Relaxed surfaces of Nb5Te2Tl2 (P4/mmm)

Miller indices refer to the conventional cell with roughly a = 3.4 Å, c = 33.9 Å. A slab's termination, or an adsorbate's site, needn't be the most stable one. Unless it was free, the lattice is the bulk crystal's, which may come from another functional.

A (001) slab (10 Nb, 4 Te and 4 Tl atoms), relaxed in PBEsol with the first 13 atoms held:
18
Lattice="3.4204 0 0 0 3.4204 0 0 0 46.0348" pbc="T T F"
Nb 1.71 1.71 11.979
Nb 0 0 13.56
Nb 1.71 1.71 15.141
Nb 0 0 16.681
Nb 1.71 1.71 18.234
Te 0 0 19.729
Tl 1.71 1.71 22.42
Tl 0 0 24.817
Te 1.71 1.71 27.51
Nb 0 0 29.012
Nb 1.71 1.71 30.533
Nb 0 0 32.053
Te 1.71 1.71 33.555
Te 0 0 7.404
Nb 1.71 1.71 8.898
Nb 0 0 10.433
Tl 0 0 36.257
Tl 1.71 1.71 38.642

A (110) slab (50 Nb, 20 Te and 20 Tl atoms), relaxed in PBEsol:
90
Lattice="4.8372 0 0 0 33.9459 0 0 0 24.4545" pbc="T T F"
Te 0 5.648 6.749
Te 0 28.297 6.749
Te 2.419 14.25 6.84
Te 2.419 19.695 6.84
Tl 2.419 8.285 7.172
Tl 2.419 25.661 7.172
Tl 0 11.581 7.419
Tl 0 22.365 7.419
Nb 2.419 16.973 7.502
Nb 2.419 4.505 7.647
Nb 0 15.535 7.639
Nb 0 18.411 7.639
Nb 2.419 29.44 7.647
Nb 0 2.973 7.715
Nb 0 30.973 7.715
Nb 0 0 7.853
Nb 2.419 1.561 7.866
Nb 2.419 32.385 7.866
Nb 0 4.905 9.703
Te 2.419 6.381 9.717
Tl 0 8.915 9.666
Nb 2.419 15.346 9.691
Nb 2.419 18.599 9.691
Tl 0 25.031 9.666
Te 2.419 27.565 9.717
Nb 0 29.041 9.703
Tl 2.419 11.145 9.763
Te 0 13.802 9.83
Nb 0 16.973 9.845
Te 0 20.144 9.83
Tl 2.419 22.801 9.763
Nb 0 1.648 10.039
Nb 2.419 3.257 9.96
Nb 2.419 30.689 9.96
Nb 0 32.298 10.039
Nb 2.419 0 10.055
Nb 0 0 12.227
Nb 2.419 1.719 12.227
Nb 0 3.345 12.227
Nb 2.419 4.971 12.227
Te 0 6.361 12.227
Tl 2.419 8.924 12.227
Tl 0 11.173 12.227
Te 2.419 14.004 12.227
Nb 0 15.408 12.227
Nb 2.419 16.973 12.227
Nb 0 18.538 12.227
Te 2.419 19.942 12.227
Tl 0 22.773 12.227
Tl 2.419 25.022 12.227
Te 0 27.585 12.227
Nb 2.419 28.974 12.227
Nb 0 30.601 12.227
Nb 2.419 32.226 12.227
Nb 2.419 0 14.399
Nb 0 1.648 14.416
Nb 0 32.298 14.416
Nb 2.419 3.257 14.495
Nb 2.419 30.689 14.495
Te 0 13.802 14.625
Nb 0 16.973 14.61
Te 0 20.144 14.625
Te 2.419 6.381 14.738
Tl 2.419 11.145 14.691
Tl 2.419 22.801 14.691
Te 2.419 27.565 14.738
Nb 0 4.905 14.751
Tl 0 8.915 14.788
Nb 2.419 15.346 14.764
Nb 2.419 18.599 14.764
Tl 0 25.031 14.788
Nb 0 29.041 14.751
Nb 0 0 16.601
Nb 2.419 1.561 16.589
Nb 2.419 32.385 16.589
Nb 0 2.973 16.74
Nb 0 30.973 16.74
Nb 2.419 4.505 16.807
Nb 0 15.535 16.816
Nb 0 18.411 16.816
Nb 2.419 29.44 16.807
Tl 0 11.581 17.036
Nb 2.419 16.973 16.952
Tl 0 22.365 17.036
Tl 2.419 8.285 17.282
Tl 2.419 25.661 17.282
Te 2.419 14.25 17.615
Te 2.419 19.695 17.615
Te 0 5.648 17.705
Te 0 28.297 17.705

A (001) slab (10 Nb, 4 Te and 4 Tl atoms), relaxed in PBEsol with the first 13 atoms held:
18
Lattice="3.4204 0 0 0 3.4204 0 0 0 46.0329" pbc="T T F"
Te 0 0 12.478
Nb 1.71 1.71 13.973
Nb 0 0 15.525
Nb 1.71 1.71 17.066
Nb 0 0 18.647
Nb 1.71 1.71 20.228
Nb 0 0 21.769
Nb 1.71 1.71 23.322
Te 0 0 24.817
Tl 1.71 1.71 27.508
Tl 0 0 29.904
Te 1.71 1.71 32.597
Nb 0 0 34.1
Tl 0 0 7.329
Tl 1.71 1.71 9.747
Nb 1.71 1.71 35.619
Nb 0 0 37.115
Te 1.71 1.71 38.625

A (112) slab (50 Nb, 20 Te and 20 Tl atoms), relaxed in PBEsol with the first 30 atoms held:
90
Lattice="4.8372 0 0 0 34.2888 0 0 0 26.6465" pbc="T T F"
Nb 2.419 2.067 11.369
Te 2.419 19.113 11.355
Nb 0 3.604 11.588
Tl 0 21.779 11.735
Te 2.419 5.084 11.799
Tl 2.419 24.152 12.073
Tl 0 7.749 12.179
Tl 2.419 10.121 12.517
Te 0 26.816 12.453
Nb 2.419 28.296 12.664
Te 0 12.787 12.897
Nb 0 29.833 12.883
Nb 2.419 14.274 13.109
Nb 2.419 31.359 13.1
Nb 0 15.78 13.323
Nb 0 32.924 13.323
Nb 2.419 0.2 13.546
Nb 2.419 17.285 13.538
Te 0 18.772 13.75
Nb 0 1.726 13.764
Nb 2.419 3.263 13.983
Tl 2.419 21.438 14.13
Te 0 4.743 14.194
Tl 0 23.811 14.468
Tl 2.419 7.407 14.573
Te 2.419 26.475 14.847
Tl 0 9.78 14.911
Nb 0 27.955 15.058
Te 2.419 12.446 15.291
Nb 2.419 29.492 15.277
Te 0 28.064 7.12
Te 0 13.768 7.62
Tl 0 8.133 7.798
Tl 2.419 10.925 7.941
Nb 2.419 29.098 8.107
Te 0 19.181 8.354
Nb 0 30.6 8.37
Nb 2.419 14.952 8.538
Nb 0 16.386 8.624
Nb 2.419 31.983 8.682
Te 0 4.99 8.752
Nb 0 33.53 8.848
Nb 2.419 17.783 8.917
Nb 2.419 0.757 9.06
Nb 0 2.181 9.157
Nb 2.419 3.709 9.347
Tl 2.419 21.746 9.358
Tl 0 24.741 9.58
Tl 2.419 7.945 9.954
Te 2.419 27.051 9.982
Nb 0 28.511 10.123
Tl 0 10.422 10.235
Te 2.419 12.985 10.51
Nb 0 14.49 10.591
Nb 2.419 30.098 10.582
Nb 2.419 16.08 10.935
Nb 0 31.645 10.857
Nb 0 17.67 11.05
Nb 2.419 33.221 11.07
Nb 0 0.499 11.28
Nb 0 31.06 15.367
Nb 0 13.889 15.596
Nb 2.419 32.627 15.577
Nb 2.419 15.479 15.711
Nb 0 34.203 15.79
Nb 2.419 1.461 16.065
Nb 0 17.069 16.056
Te 2.419 18.574 16.136
Tl 0 21.137 16.411
Nb 0 3.049 16.523
Te 2.419 4.508 16.665
Tl 2.419 23.614 16.692
Tl 0 6.818 17.067
Tl 2.419 9.813 17.289
Nb 2.419 27.85 17.299
Nb 0 29.378 17.49
Nb 2.419 30.802 17.587
Nb 2.419 13.776 17.73
Nb 0 32.318 17.798
Te 0 26.569 17.894
Nb 0 15.173 18.022
Nb 2.419 33.865 17.965
Nb 2.419 16.607 18.108
Nb 0 0.959 18.277
Te 0 12.378 18.293
Nb 2.419 2.462 18.54
Tl 2.419 20.634 18.706
Tl 0 23.426 18.848
Te 0 17.791 19.027
Te 0 3.495 19.527

A (113) slab (50 Nb, 20 Te and 20 Tl atoms), relaxed in PBEsol with the first 35 atoms held:
90
Lattice="4.8372 0 0 2.4186 34.7127 0 0 0 27.3448" pbc="T T F"
Te 4.837 12.125 11.596
Tl 2.419 23.52 11.558
Nb 4.837 1.031 11.697
Nb 2.419 13.595 11.91
Nb 2.419 2.549 12.022
Te 4.837 26.152 12.12
Nb 4.837 15.081 12.227
Te 4.837 4.011 12.334
Nb 2.419 27.614 12.433
Nb 2.419 16.568 12.545
Nb 4.837 29.132 12.757
Tl 2.419 6.643 12.897
Te 4.837 18.037 12.859
Nb 2.419 30.639 13.08
Tl 4.837 8.986 13.398
Tl 2.419 20.671 13.422
Nb 4.837 32.185 13.41
Nb 2.419 33.731 13.74
Tl 4.837 23.014 13.923
Te 2.419 11.62 13.961
Nb 2.419 0.525 14.063
Nb 4.837 13.089 14.275
Nb 4.837 2.044 14.387
Te 2.419 25.646 14.486
Nb 2.419 14.576 14.593
Te 2.419 3.506 14.7
Nb 4.837 27.108 14.798
Nb 4.837 16.063 14.91
Nb 2.419 28.626 15.123
Te 2.419 17.532 15.224
Tl 4.837 6.137 15.262
Nb 4.837 30.133 15.445
Tl 2.419 8.481 15.763
Tl 4.837 20.165 15.787
Nb 2.419 31.679 15.775
Te 4.837 27.773 6.875
Nb 2.419 28.727 7.938
Nb 4.837 30.208 8.309
Tl 2.419 7.296 8.608
Te 2.419 13.045 8.725
Nb 2.419 31.568 8.717
Tl 4.837 10.193 8.968
Tl 2.419 21.499 8.955
Nb 4.837 33.093 8.987
Tl 4.837 24.24 9.12
Te 2.419 4.118 9.29
Nb 2.419 34.588 9.304
Nb 2.419 1.286 9.497
Nb 4.837 14.158 9.716
Te 2.419 26.56 9.666
Nb 4.837 2.797 9.795
Nb 2.419 15.552 9.95
Te 2.419 18.366 9.941
Nb 4.837 28.009 9.909
Nb 4.837 16.925 10.314
Nb 2.419 29.553 10.48
Tl 4.837 7.023 10.716
Nb 4.837 31.077 10.872
Tl 2.419 9.481 11.158
Tl 4.837 21.176 11.189
Nb 2.419 32.633 11.192
Nb 4.837 34.183 11.505
Nb 4.837 33.255 15.984
Tl 2.419 22.601 16.14
Te 4.837 10.974 16.279
Nb 4.837 0.077 16.352
Nb 2.419 12.443 16.71
Nb 2.419 1.637 16.891
Nb 4.837 14.045 16.932
Nb 2.419 26.805 17.03
Te 4.837 3.087 17.141
Nb 2.419 15.599 17.38
Nb 4.837 28.29 17.366
Te 4.837 25.461 17.531
Te 4.837 17.084 17.606
Nb 2.419 29.7 17.585
Tl 2.419 5.372 17.766
Nb 4.837 31.237 17.905
Tl 4.837 8.135 18.169
Tl 2.419 19.445 18.165
Nb 2.419 32.788 18.167
Tl 4.837 22.294 18.299
Nb 4.837 34.148 18.522
Nb 4.837 12.163 18.794
Nb 4.837 0.92 18.878
Nb 2.419 13.532 19.204
Te 2.419 10.72 19.258
Nb 4.837 14.952 19.407
Te 2.419 1.895 19.919
Te 2.419 16.078 20.38

A (113) slab (50 Nb, 20 Te and 20 Tl atoms), relaxed in PBEsol with the first 36 atoms held:
90
Lattice="4.8372 0 0 2.4186 34.7127 0 0 0 27.8834" pbc="T T F"
Te 4.837 12.125 11.596
Nb 4.837 1.031 11.697
Nb 2.419 13.595 11.91
Nb 2.419 2.549 12.022
Te 4.837 26.152 12.12
Nb 4.837 15.081 12.227
Te 4.837 4.011 12.334
Nb 2.419 27.614 12.433
Nb 2.419 16.568 12.545
Nb 4.837 29.132 12.757
Tl 2.419 6.643 12.897
Te 4.837 18.037 12.859
Nb 2.419 30.639 13.08
Tl 4.837 8.986 13.398
Tl 2.419 20.671 13.422
Nb 4.837 32.185 13.41
Nb 2.419 33.731 13.74
Tl 4.837 23.014 13.923
Te 2.419 11.62 13.961
Nb 2.419 0.525 14.063
Nb 4.837 13.089 14.275
Nb 4.837 2.044 14.387
Te 2.419 25.646 14.486
Nb 2.419 14.576 14.593
Te 2.419 3.506 14.7
Nb 4.837 27.108 14.798
Nb 4.837 16.063 14.91
Nb 2.419 28.626 15.123
Te 2.419 17.532 15.224
Tl 4.837 6.137 15.262
Nb 4.837 30.133 15.445
Tl 2.419 8.481 15.763
Tl 4.837 20.165 15.787
Nb 2.419 31.679 15.775
Nb 4.837 33.225 16.106
Tl 2.419 22.509 16.288
Te 4.837 27.796 6.877
Nb 2.419 28.743 7.942
Nb 4.837 30.226 8.315
Nb 2.419 31.579 8.719
Te 2.419 13.005 8.822
Tl 2.419 21.552 9.045
Nb 4.837 33.113 8.987
Te 2.419 4.124 9.246
Tl 4.837 24.205 9.247
Nb 2.419 34.6 9.304
Nb 2.419 1.304 9.505
Nb 4.837 14.169 9.724
Te 2.419 26.569 9.667
Nb 4.837 2.826 9.786
Te 2.419 18.373 9.922
Nb 4.837 28.014 9.914
Nb 2.419 15.567 9.953
Nb 4.837 16.934 10.318
Tl 4.837 6.539 10.396
Nb 2.419 29.56 10.482
Nb 4.837 31.085 10.873
Tl 2.419 9.82 11.026
Tl 4.837 21.133 11.201
Nb 2.419 32.641 11.197
Nb 4.837 34.191 11.51
Tl 2.419 23.544 11.702
Te 4.837 10.975 16.299
Nb 4.837 0.068 16.384
Nb 2.419 12.456 16.713
Nb 2.419 1.613 16.92
Nb 4.837 14.06 16.932
Nb 2.419 26.807 17.034
Te 4.837 3.077 17.107
Nb 2.419 15.62 17.374
Nb 4.837 28.29 17.367
Tl 2.419 5.641 17.55
Te 4.837 25.449 17.522
Te 4.837 17.11 17.596
Nb 2.419 29.7 17.591
Tl 4.837 7.91 18.04
Nb 4.837 31.224 17.954
Nb 2.419 32.788 18.201
Tl 2.419 19.424 18.252
Tl 4.837 22.242 18.419
Nb 4.837 34.161 18.591
Nb 4.837 12.204 18.8
Nb 4.837 0.951 18.903
Nb 2.419 13.572 19.217
Te 2.419 10.768 19.275
Nb 4.837 14.987 19.402
Tl 4.837 4.676 19.88
Te 2.419 1.934 19.967
Tl 2.419 7.63 20.221
Te 2.419 16.126 20.373

A (112) slab (50 Nb, 20 Te and 20 Tl atoms), relaxed in PBEsol with the first 30 atoms held:
90
Lattice="4.8372 0 0 0 34.2888 0 0 0 26.4781" pbc="T T F"
Nb 2.419 17.285 11.249
Nb 2.419 0.2 11.257
Nb 0 1.726 11.475
Te 0 18.772 11.461
Nb 2.419 3.263 11.694
Tl 2.419 21.438 11.841
Te 0 4.743 11.905
Tl 0 23.811 12.179
Tl 2.419 7.407 12.284
Tl 0 9.78 12.623
Te 2.419 26.475 12.558
Nb 0 27.955 12.769
Te 2.419 12.446 13.002
Nb 2.419 29.492 12.988
Nb 0 13.933 13.214
Nb 0 31.018 13.206
Nb 2.419 15.438 13.429
Nb 2.419 32.583 13.429
Nb 0 16.943 13.643
Nb 0 34.148 13.652
Nb 2.419 1.385 13.869
Te 2.419 18.431 13.855
Nb 0 2.922 14.088
Tl 0 21.097 14.235
Te 2.419 4.402 14.299
Tl 2.419 23.469 14.573
Tl 0 7.066 14.679
Tl 2.419 9.439 15.017
Te 0 26.134 14.953
Nb 2.419 27.614 15.164
Te 2.419 27.747 7.156
Tl 0 25.213 7.387
Te 2.419 13.42 7.712
Tl 2.419 7.825 7.877
Tl 0 10.555 8.039
Nb 0 28.741 8.223
Nb 2.419 30.263 8.466
Nb 0 14.591 8.645
Te 2.419 18.826 8.575
Nb 2.419 16.02 8.752
Nb 0 31.645 8.775
Te 2.419 4.694 8.857
Nb 2.419 33.191 8.893
Nb 0 17.415 9.044
Nb 0 0.448 9.131
Nb 2.419 1.883 9.219
Nb 0 3.395 9.448
Tl 0 21.677 9.451
Tl 2.419 24.074 9.701
Tl 0 7.608 10.054
Te 0 26.702 10.138
Nb 2.419 28.185 10.202
Tl 2.419 10.079 10.33
Te 0 12.624 10.613
Nb 2.419 14.126 10.697
Nb 0 29.764 10.681
Nb 2.419 31.314 10.942
Nb 0 15.719 11.056
Nb 0 32.896 11.149
Nb 0 29.182 15.274
Te 0 11.988 15.379
Nb 2.419 30.737 15.445
Nb 2.419 13.496 15.704
Nb 0 32.31 15.659
Nb 0 15.1 15.808
Nb 2.419 33.883 15.89
Nb 0 1.135 16.17
Nb 2.419 16.685 16.166
Te 0 18.198 16.224
Nb 2.419 2.724 16.64
Tl 2.419 20.97 16.607
Te 0 4.188 16.771
Tl 0 23.473 16.999
Tl 2.419 6.525 17.179
Tl 0 9.382 17.445
Nb 0 27.555 17.355
Nb 2.419 29.074 17.538
Nb 0 30.494 17.637
Nb 0 13.371 17.798
Te 2.419 26.266 17.948
Nb 2.419 31.998 17.896
Nb 2.419 14.772 18.118
Nb 0 33.541 18.069
Nb 0 16.21 18.196
Nb 2.419 0.635 18.383
Te 2.419 11.975 18.377
Nb 0 2.138 18.646
Tl 0 20.009 18.786
Te 2.419 17.37 19.17
Te 2.419 3.166 19.643

A (111) slab (50 Nb, 20 Te and 20 Tl atoms), relaxed in PBEsol with the first 32 atoms held:
90
Lattice="4.8372 0 0 2.4186 34.0319 0 0 0 26.6511" pbc="T T F"
Tl 2.419 8.495 11.232
Tl 4.837 10.885 11.403
Te 2.419 13.571 11.594
Nb 4.837 15.07 11.701
Nb 2.419 16.586 11.809
Nb 4.837 18.103 11.917
Te 2.419 19.601 12.024
Tl 4.837 22.288 12.215
Tl 2.419 24.678 12.385
Te 4.837 27.362 12.577
Nb 2.419 28.853 12.683
Nb 4.837 30.402 12.793
Nb 2.419 31.939 12.903
Nb 4.837 33.516 13.015
Nb 4.837 1.061 13.127
Nb 2.419 2.598 13.237
Nb 4.837 4.147 13.347
Te 2.419 5.638 13.454
Tl 4.837 8.323 13.645
Tl 2.419 10.713 13.815
Te 4.837 13.399 14.006
Nb 2.419 14.898 14.113
Nb 4.837 16.414 14.221
Nb 2.419 17.931 14.329
Te 4.837 19.429 14.436
Tl 2.419 22.116 14.628
Tl 4.837 24.506 14.798
Te 2.419 27.19 14.989
Nb 4.837 28.682 15.095
Nb 2.419 30.23 15.206
Nb 4.837 31.767 15.315
Nb 2.419 33.344 15.428
Te 4.837 28.262 7.133
Tl 2.419 25.542 7.577
Tl 4.837 22.424 7.765
Te 2.419 5.53 7.916
Nb 2.419 29.344 8.098
Te 4.837 14.198 8.217
Nb 4.837 30.879 8.246
Nb 2.419 32.286 8.48
Nb 4.837 33.845 8.544
Nb 4.837 1.36 8.691
Nb 2.419 2.785 8.658
Nb 4.837 4.322 8.732
Tl 4.837 8.053 8.702
Tl 2.419 11.669 9.058
Te 4.837 19.461 9.13
Nb 2.419 15.264 9.394
Nb 4.837 16.657 9.478
Nb 2.419 18.09 9.66
Tl 2.419 22.524 9.929
Tl 4.837 24.868 10.028
Te 2.419 27.438 10.129
Nb 4.837 28.91 10.12
Nb 2.419 30.52 10.484
Nb 4.837 32.075 10.656
Nb 2.419 4.449 10.797
Nb 2.419 33.677 10.781
Nb 2.419 1.246 10.871
Nb 4.837 2.816 10.928
Te 4.837 5.915 11.019
Nb 2.419 0.913 15.431
Nb 4.837 2.482 15.573
Nb 2.419 4.092 15.901
Te 4.837 5.583 15.907
Tl 2.419 8.18 16.094
Tl 4.837 10.428 16.199
Te 2.419 13.108 16.391
Nb 4.837 14.621 16.616
Nb 2.419 16.228 16.611
Nb 4.837 17.841 16.839
Te 2.419 19.335 16.851
Tl 4.837 21.714 17.091
Tl 2.419 24.918 17.254
Nb 2.419 28.694 17.354
Nb 4.837 30.229 17.466
Nb 2.419 31.649 17.499
Nb 4.837 0.766 17.647
Nb 4.837 33.229 17.596
Nb 2.419 2.16 17.816
Nb 4.837 3.695 17.95
Te 4.837 27.455 18.029
Tl 4.837 7.46 18.504
Tl 2.419 10.66 18.572
Nb 2.419 14.636 18.721
Te 2.419 4.789 18.888
Nb 4.837 16.048 18.935
Nb 2.419 17.482 18.932
Te 4.837 13.284 19.403
Te 4.837 18.738 19.734

A (102) slab (40 Nb, 16 Te and 16 Tl atoms), relaxed in PBEsol with the first 28 atoms held:
72
Lattice="3.4204 0 0 0 34.6283 0 0 0 28.6579" pbc="T T F"
Tl 1.71 23.577 11.888
Tl 1.71 6.997 12.036
Nb 0 32.601 11.962
Nb 0 16.777 12.262
Nb 0 1.033 12.579
Nb 1.71 27.681 12.715
Te 1.71 11.986 13.041
Tl 0 20.89 13.091
Te 0 4.021 13.181
Nb 1.71 30.713 13.326
Nb 1.71 14.949 13.638
Nb 1.71 33.813 13.951
Te 0 25.877 14.096
Tl 0 9.008 14.186
Te 1.71 17.912 14.236
Nb 1.71 2.218 14.562
Nb 0 28.865 14.698
Nb 0 13.121 15.015
Tl 1.71 22.901 15.241
Nb 0 31.925 15.315
Tl 1.71 6.321 15.389
Nb 0 16.102 15.615
Nb 0 0.357 15.932
Nb 1.71 27.005 16.068
Te 1.71 11.31 16.394
Tl 0 20.214 16.444
Te 0 3.345 16.534
Nb 1.71 30.038 16.679
Te 0 27.817 7.063
Tl 1.71 24.956 8.258
Nb 0 14.762 8.386
Nb 0 30.38 8.365
Nb 0 33.227 8.835
Tl 1.71 7.216 8.925
Nb 0 17.139 8.901
Te 0 4.258 9.246
Nb 1.71 28.344 9.224
Nb 0 1.425 9.504
Te 1.71 12.752 9.49
Tl 0 21.839 9.69
Nb 1.71 31.375 10.151
Nb 1.71 15.584 10.331
Te 1.71 18.537 10.708
Te 0 26.577 10.679
Tl 0 9.81 10.78
Nb 1.71 34.424 10.751
Nb 1.71 2.982 11.082
Nb 0 29.5 11.38
Nb 0 13.678 11.595
Nb 1.71 14.263 17.021
Nb 1.71 33.139 17.168
Tl 0 8.285 17.415
Te 1.71 17.228 17.599
Te 0 25.374 17.814
Nb 1.71 1.658 17.982
Nb 0 28.317 17.973
Nb 0 12.336 18.432
Tl 1.71 22.033 18.587
Nb 0 31.279 18.58
Tl 1.71 5.284 18.814
Nb 0 15.495 19.071
Nb 0 34.241 19.085
Nb 1.71 26.966 19.487
Tl 0 19.133 19.884
Nb 1.71 29.479 19.919
Te 1.71 10.858 20.15
Nb 1.71 13.643 20.114
Te 0 2.343 20.207
Tl 0 7.747 20.498
Nb 1.71 32.4 20.458
Nb 1.71 0.196 21.041
Te 1.71 16.198 21.216

A (103) slab (40 Nb, 16 Te and 16 Tl atoms), relaxed in PBEsol with the first 31 atoms held:
72
Lattice="3.4204 0 0 0 35.4629 0 0 0 29.3773" pbc="T T F"
Te 0 24.609 11.869
Te 0 1.947 12.165
Nb 0 14.733 12.457
Nb 1.71 32.523 12.474
Tl 1.71 21.538 12.727
Te 1.71 9.889 12.779
Nb 0 27.526 12.75
Nb 1.71 0.021 13.369
Tl 0 6.817 13.637
Nb 1.71 12.783 13.654
Tl 0 18.749 13.671
Nb 0 30.514 13.654
Nb 1.71 25.545 13.938
Te 1.71 15.676 14.528
Tl 1.71 4.028 14.581
Nb 0 33.503 14.557
Nb 1.71 28.506 14.833
Nb 0 10.833 14.851
Te 0 23.619 15.143
Te 0 0.957 15.439
Nb 0 13.743 15.731
Nb 1.71 31.533 15.748
Tl 1.71 20.548 16.001
Nb 0 26.536 16.025
Te 1.71 8.9 16.053
Nb 1.71 34.494 16.643
Tl 0 5.827 16.911
Nb 1.71 11.793 16.928
Tl 0 17.759 16.945
Nb 0 29.525 16.928
Nb 1.71 24.555 17.212
Nb 1.71 28.245 7.7
Te 0 26.018 8.311
Nb 0 13.105 8.401
Nb 1.71 30.603 8.509
Nb 0 15.418 9.151
Te 1.71 11 9.304
Nb 1.71 33.539 9.38
Tl 1.71 22.991 9.46
Nb 0 28.618 9.698
Nb 1.71 0.593 10.176
Tl 0 8.042 10.423
Nb 1.71 13.731 10.422
Tl 0 19.944 10.387
Nb 0 31.527 10.461
Nb 1.71 26.455 10.596
Te 1.71 16.635 11.08
Tl 1.71 5.117 11.312
Nb 0 34.442 11.384
Nb 0 11.705 11.492
Nb 1.71 29.509 11.699
Tl 1.71 2.991 17.766
Te 1.71 14.677 17.811
Nb 0 32.548 17.803
Nb 1.71 27.617 17.975
Nb 0 9.726 18.165
Nb 1.71 30.567 18.847
Te 0 35.388 18.789
Te 0 23.056 18.891
Nb 0 12.805 19.099
Nb 0 25.899 19.066
Tl 1.71 19.688 19.161
Te 1.71 8.082 19.722
Nb 1.71 10.864 19.96
Nb 0 28.606 20.02
Nb 1.71 33.475 20.044
Tl 0 4.656 20.07
Tl 0 16.422 20.212
Nb 0 31.354 20.732
Te 1.71 13.309 21.298
Tl 1.71 1.178 21.413
Te 0 33.794 22.257

A (103) slab (60 Nb, 24 Te and 24 Tl atoms), relaxed in PBEsol with the first 31 atoms held:
108
Lattice="3.4204 0 0 0 35.4629 0 0 0 35.9255" pbc="T T F"
Te 0 23.619 15.143
Te 0 0.957 15.439
Nb 0 13.743 15.731
Nb 1.71 31.533 15.748
Tl 1.71 20.548 16.001
Nb 0 26.536 16.025
Te 1.71 8.9 16.053
Nb 1.71 34.494 16.643
Tl 0 5.827 16.911
Nb 1.71 11.793 16.928
Tl 0 17.759 16.945
Nb 0 29.525 16.928
Nb 1.71 24.555 17.212
Te 1.71 14.687 17.803
Nb 0 32.513 17.831
Tl 1.71 3.038 17.855
Nb 0 9.843 18.125
Nb 1.71 27.516 18.108
Te 0 22.629 18.417
Te 0 35.43 18.713
Nb 0 12.754 19.005
Nb 1.71 30.543 19.022
Te 1.71 7.91 19.327
Tl 1.71 19.558 19.275
Nb 0 25.547 19.299
Nb 1.71 33.504 19.918
Tl 0 4.837 20.185
Nb 1.71 10.803 20.202
Tl 0 16.77 20.219
Nb 0 28.535 20.202
Nb 1.71 23.565 20.486
Nb 1.71 28.176 7.724
Te 0 25.938 8.252
Nb 0 13.182 8.395
Nb 1.71 30.507 8.628
Nb 0 15.506 9.123
Te 1.71 11.078 9.281
Tl 1.71 22.946 9.331
Nb 1.71 33.251 9.456
Nb 0 28.512 9.74
Nb 1.71 0.256 10.011
Tl 0 20.058 10.312
Nb 1.71 13.815 10.409
Tl 0 8.066 10.468
Nb 1.71 26.335 10.522
Nb 0 31.376 10.669
Te 1.71 16.724 11.037
Tl 1.71 5.213 11.284
Nb 0 11.768 11.481
Nb 0 34.294 11.47
Te 0 1.802 11.718
Te 0 24.495 11.761
Nb 1.71 29.362 11.794
Nb 0 14.853 12.444
Te 1.71 9.913 12.739
Nb 1.71 32.428 12.691
Tl 1.71 21.484 12.812
Nb 0 27.374 12.766
Nb 1.71 0.167 13.365
Nb 1.71 12.818 13.597
Tl 0 18.691 13.567
Tl 0 6.681 13.778
Nb 0 30.412 13.807
Nb 1.71 25.464 13.855
Tl 1.71 3.834 14.403
Te 1.71 15.706 14.508
Nb 0 33.535 14.611
Nb 0 10.87 14.822
Nb 1.71 28.422 14.905
Te 1.71 13.662 21.116
Nb 0 31.621 21.114
Tl 1.71 2.277 21.248
Nb 1.71 26.586 21.254
Nb 0 8.772 21.438
Te 0 21.669 21.847
Te 0 34.526 21.997
Nb 1.71 29.739 22.208
Nb 0 11.714 22.321
Tl 1.71 18.629 22.43
Nb 0 24.598 22.491
Te 1.71 6.826 22.627
Nb 0 27.751 23.258
Nb 1.71 32.73 23.322
Nb 1.71 9.722 23.504
Tl 0 15.913 23.638
Nb 1.71 22.646 23.904
Tl 0 4.003 23.971
Tl 1.71 1.018 24.24
Nb 1.71 25.785 24.341
Nb 0 30.718 24.335
Te 1.71 12.635 24.4
Nb 0 7.623 24.755
Nb 1.71 28.671 25.252
Te 0 33.541 25.461
Tl 1.71 18.378 25.597
Nb 0 10.707 25.654
Te 0 21.3 25.697
Nb 0 24.137 25.693
Te 1.71 6.013 26.351
Nb 0 26.597 26.387
Nb 1.71 8.783 26.543
Nb 1.71 31.532 26.602
Tl 0 1.857 26.869
Tl 0 13.972 26.94
Nb 0 29.361 27.144
Te 1.71 11.21 27.893
Tl 1.71 34.565 28.218
Te 0 31.648 28.828
